Relaxed structures: Ba2MgBi2

In Ba2MgBi2, one Mg atom in 6 was replaced by Na, In or Au. All runs used one cell of 30 atoms, in which the atoms and the lattice relaxed.

Ba2MgBi2 (C2/c), relaxed in r2SCAN (VASP):
{"group": "C2/c", "cell": {"a": 10.427, "b": 14.607, "c": 7.192, "beta": 133.46}, "sites": [["Ba", "8f", 0.1907, 0.36, 0.6909], ["Bi", "8f", 0.2148, 0.1142, 0.7145], ["Mg", "4e", 0, 0, 0.25]]}

Ba2MgBi2 (C2/c), relaxed in PBEsol (VASP):
{"group": "C2/c", "cell": {"a": 10.294, "b": 14.427, "c": 7.107, "beta": 133.44}, "sites": [["Ba", "8f", 0.1916, 0.3607, 0.692], ["Bi", "8f", 0.2169, 0.1159, 0.7165], ["Mg", "4e", 0, 0, 0.25]]}

Na substituting for Mg in Ba2MgBi2 (C2/c), 1 in 6, relaxed in r2SCAN (VASP):
{"group": "C2", "cell": {"a": 10.433, "b": 14.654, "c": 16.341, "beta": 106.32}, "sites": [["Ba", "4c", 0.0428, 0.3926, 0.1477], ["Ba", "4c", 0.0459, 0.6083, 0.647], ["Ba", "4c", 0.118, 0.8888, 0.1815], ["Ba", "4c", 0.1226, 0.1083, 0.6855], ["Ba", "4c", 0.212, 0.8883, 0.4806], ["Ba", "4c", 0.218, 0.1134, 0.9812], ["Bi", "4c", 0.0601, 0.6345, 0.163], ["Bi", "4c", 0.0617, 0.3625, 0.6544], ["Bi", "4c", 0.1052, 0.1353, 0.178], ["Bi", "4c", 0.1069, 0.8632, 0.6766], ["Bi", "4c", 0.2254, 0.1343, 0.4872], ["Bi", "4c", 0.234, 0.8704, 0.9845], ["Mg", "2b", 0, 0.2483, 0.5], ["Mg", "4c", 0.165, 0.2492, 0.3324], ["Mg", "4c", 0.1683, 0.7509, 0.8325], ["Na", "2a", 0, 0.7513, 0]]}

Na substituting for Mg in Ba2MgBi2 (C2/c), 1 in 6, relaxed in PBEsol (VASP):
{"group": "C2", "cell": {"a": 10.291, "b": 14.477, "c": 16.15, "beta": 106.39}, "sites": [["Ba", "4c", 0.0439, 0.3916, 0.1483], ["Ba", "4c", 0.0468, 0.6093, 0.6475], ["Ba", "4c", 0.1175, 0.8882, 0.1814], ["Ba", "4c", 0.1213, 0.1091, 0.6849], ["Ba", "4c", 0.2131, 0.8879, 0.4813], ["Ba", "4c", 0.2181, 0.1137, 0.9817], ["Bi", "4c", 0.062, 0.6328, 0.1635], ["Bi", "4c", 0.0632, 0.3645, 0.6551], ["Bi", "4c", 0.1039, 0.1336, 0.1773], ["Bi", "4c", 0.1051, 0.865, 0.6761], ["Bi", "4c", 0.2271, 0.1329, 0.488], ["Bi", "4c", 0.235, 0.8716, 0.9855], ["Mg", "2b", 0, 0.2486, 0.5], ["Mg", "4c", 0.1651, 0.2494, 0.3324], ["Mg", "4c", 0.1681, 0.7509, 0.8328], ["Na", "2a", 0, 0.7503, 0]]}

In substituting for Mg in Ba2MgBi2 (C2/c), 1 in 6, relaxed in r2SCAN (VASP):
{"group": "C2", "cell": {"a": 10.439, "b": 14.645, "c": 16.349, "beta": 106.27}, "sites": [["Ba", "4c", 0.0423, 0.3891, 0.1497], ["Ba", "4c", 0.0459, 0.6092, 0.6451], ["Ba", "4c", 0.1183, 0.8897, 0.1838], ["Ba", "4c", 0.1221, 0.1091, 0.6851], ["Ba", "4c", 0.2107, 0.8898, 0.4799], ["Ba", "4c", 0.2142, 0.1132, 0.9818], ["Bi", "4c", 0.0573, 0.6325, 0.1598], ["Bi", "4c", 0.0624, 0.3639, 0.6548], ["Bi", "4c", 0.1041, 0.135, 0.1789], ["Bi", "4c", 0.1081, 0.8643, 0.6772], ["Bi", "4c", 0.2257, 0.1354, 0.488], ["Bi", "4c", 0.2308, 0.8691, 0.9848], ["In", "2a", 0, 0.75, 0], ["Mg", "2b", 0, 0.2501, 0.5], ["Mg", "4c", 0.165, 0.2499, 0.3339], ["Mg", "4c", 0.1699, 0.7498, 0.8297]]}

In substituting for Mg in Ba2MgBi2 (C2/c), 1 in 6, relaxed in PBEsol (VASP):
{"group": "C2", "cell": {"a": 10.295, "b": 14.464, "c": 16.139, "beta": 106.28}, "sites": [["Ba", "4c", 0.0435, 0.3874, 0.1497], ["Ba", "4c", 0.0462, 0.6105, 0.6458], ["Ba", "4c", 0.1179, 0.889, 0.1836], ["Ba", "4c", 0.1214, 0.1103, 0.6848], ["Ba", "4c", 0.2114, 0.8895, 0.4803], ["Ba", "4c", 0.2141, 0.1134, 0.9825], ["Bi", "4c", 0.0582, 0.6301, 0.1589], ["Bi", "4c", 0.0635, 0.3662, 0.6556], ["Bi", "4c", 0.1029, 0.1332, 0.1784], ["Bi", "4c", 0.1067, 0.8665, 0.6769], ["Bi", "4c", 0.2271, 0.1339, 0.4888], ["Bi", "4c", 0.2303, 0.8702, 0.9856], ["In", "2a", 0, 0.7494, 0], ["Mg", "2b", 0, 0.2506, 0.5], ["Mg", "4c", 0.1653, 0.2502, 0.3339], ["Mg", "4c", 0.1692, 0.7497, 0.8301]]}

Au substituting for Mg in Ba2MgBi2 (C2/c), 1 in 6, relaxed in r2SCAN (VASP):
{"group": "C2", "cell": {"a": 10.373, "b": 14.647, "c": 16.274, "beta": 106.35}, "sites": [["Au", "2a", 0, 0.7519, 0], ["Ba", "4c", 0.0446, 0.3901, 0.1491], ["Ba", "4c", 0.0482, 0.6081, 0.6485], ["Ba", "4c", 0.1136, 0.8868, 0.1759], ["Ba", "4c", 0.1219, 0.1086, 0.6862], ["Ba", "4c", 0.2113, 0.889, 0.4794], ["Ba", "4c", 0.2238, 0.117, 0.9824], ["Bi", "4c", 0.057, 0.6354, 0.1559], ["Bi", "4c", 0.0635, 0.3627, 0.6558], ["Bi", "4c", 0.1036, 0.1355, 0.1778], ["Bi", "4c", 0.1079, 0.864, 0.677], ["Bi", "4c", 0.2268, 0.1345, 0.4886], ["Bi", "4c", 0.2274, 0.8679, 0.9853], ["Mg", "2b", 0, 0.2492, 0.5], ["Mg", "4c", 0.1651, 0.2493, 0.3335], ["Mg", "4c", 0.1691, 0.7507, 0.8316]]}

Au substituting for Mg in Ba2MgBi2 (C2/c), 1 in 6, relaxed in PBEsol (VASP):
{"group": "C2", "cell": {"a": 10.231, "b": 14.464, "c": 16.07, "beta": 106.39}, "sites": [["Au", "2a", 0, 0.7517, 0], ["Ba", "4c", 0.0458, 0.3893, 0.1491], ["Ba", "4c", 0.0489, 0.6091, 0.6495], ["Ba", "4c", 0.1131, 0.8862, 0.1761], ["Ba", "4c", 0.1212, 0.1094, 0.686], ["Ba", "4c", 0.2125, 0.8885, 0.4803], ["Ba", "4c", 0.2238, 0.1171, 0.9832], ["Bi", "4c", 0.0589, 0.6341, 0.1553], ["Bi", "4c", 0.0648, 0.3645, 0.6567], ["Bi", "4c", 0.1023, 0.1338, 0.1769], ["Bi", "4c", 0.1058, 0.8656, 0.6764], ["Bi", "4c", 0.2276, 0.8689, 0.9867], ["Bi", "4c", 0.2286, 0.133, 0.4893], ["Mg", "2b", 0, 0.2492, 0.5], ["Mg", "4c", 0.1653, 0.2493, 0.3333], ["Mg", "4c", 0.1686, 0.7507, 0.8323]]}
